Relaxed structures: β-Al0.75In0.5Ga0.75O3/β-Ga2O3 on β-In0.25Ga1.75O3(001)

Each layer is strained to the substrate's lattice, and an alloy is one ordered cell. In a superlattice, the layers' middles were held while the interfaces relaxed.

A superlattice of the two layers (Al8Ga27In5O60), relaxed in r2SCAN:
100
Lattice="12.436 0 0 0 3.086 0 5.6933 0 28.2841" pbc="T T T"
O 8.167 1.543 0.497
O 1.729 0 0.649
Ga 4.759 1.543 1.1
Al 11.132 0 1.255
O 12.018 1.543 1.448
O 5.697 0 1.49
Al 1.423 1.543 1.74
In 7.848 0 1.847
O 3.318 1.543 2.285
O 9.907 0 2.588
O 1.251 0 3.098
O 7.834 1.543 3.41
In 3.326 0 3.815
Al 9.682 1.543 4.043
O 5.426 0 4.265
O 11.507 1.543 4.259
Ga 12.469 0 4.53
Ga 6.387 1.543 4.579
O 2.889 1.543 5.146
O 9.439 0 5.17
O 12.845 0 6.341
O 6.936 1.543 6.289
Al 9.823 0 6.932
Ga 3.458 1.543 6.857
O 4.425 0 7.183
O 10.704 1.543 7.156
Al 12.543 1.543 7.433
In 6.56 0 7.62
O 2.013 1.543 8.019
O 8.623 0 8.31
O 12.38 0 8.809
O 6.545 1.543 9.155
In 2.009 0 9.54
Al 8.401 1.543 9.767
O 4.131 0 9.963
O 10.214 1.543 9.991
Ga 11.185 0 10.265
Ga 5.083 1.543 10.288
O 8.158 0 10.889
O 13.968 1.543 10.867
O 5.636 1.543 11.991
O 11.579 0 12.091
Al 8.554 0 12.631
Ga 14.502 1.543 12.603
O 3.054 0 12.832
O 9.442 1.543 12.914
Al 11.309 1.543 13.198
In 5.153 0 13.284
O 7.276 0 13.935
O 13.151 1.543 13.878
O 11.19 0 14.588
O 5.045 1.543 14.796
Ga 13.078 0 15.292
Ga 7.046 1.543 15.352
O 15.046 0 15.592
O 8.938 1.543 15.696
Ga 9.901 0 15.939
Ga 3.576 1.543 15.955
O 6.693 0 16.488
O 12.824 1.543 16.47
O 10.368 0 17.715
O 4.095 1.543 17.705
Ga 7.113 0 18.271
Ga 13.313 1.543 18.256
O 14.31 0 18.548
O 8.092 1.543 18.548
Ga 3.809 0 18.854
Ga 10.027 1.543 18.854
O 5.717 0 19.53
O 11.935 1.543 19.53
O 9.867 0 20.266
O 16.085 1.543 20.266
Ga 11.775 0 20.941
Ga 5.557 1.543 20.941
O 13.71 0 21.248
O 7.492 1.543 21.248
Ga 8.476 0 21.523
Ga 14.694 1.543 21.523
O 5.241 0 22.088
O 11.459 1.543 22.088
O 8.944 0 23.299
O 15.162 1.543 23.299
Ga 5.709 0 23.863
Ga 11.927 1.543 23.863
O 6.691 1.543 24.115
O 12.917 0 24.155
Ga 8.606 1.543 24.437
Ga 14.881 0 24.456
O 16.763 0 25.149
O 10.525 1.543 25.1
O 8.449 0 25.846
O 14.709 1.543 25.872
Ga 10.35 0 26.484
Ga 16.603 1.543 26.623
O 12.273 0 26.838
O 6.107 1.543 26.816
Ga 7.069 0 27.133
Ga 13.274 1.543 27.062
O 10.012 1.543 27.624
O 16.367 0 27.803
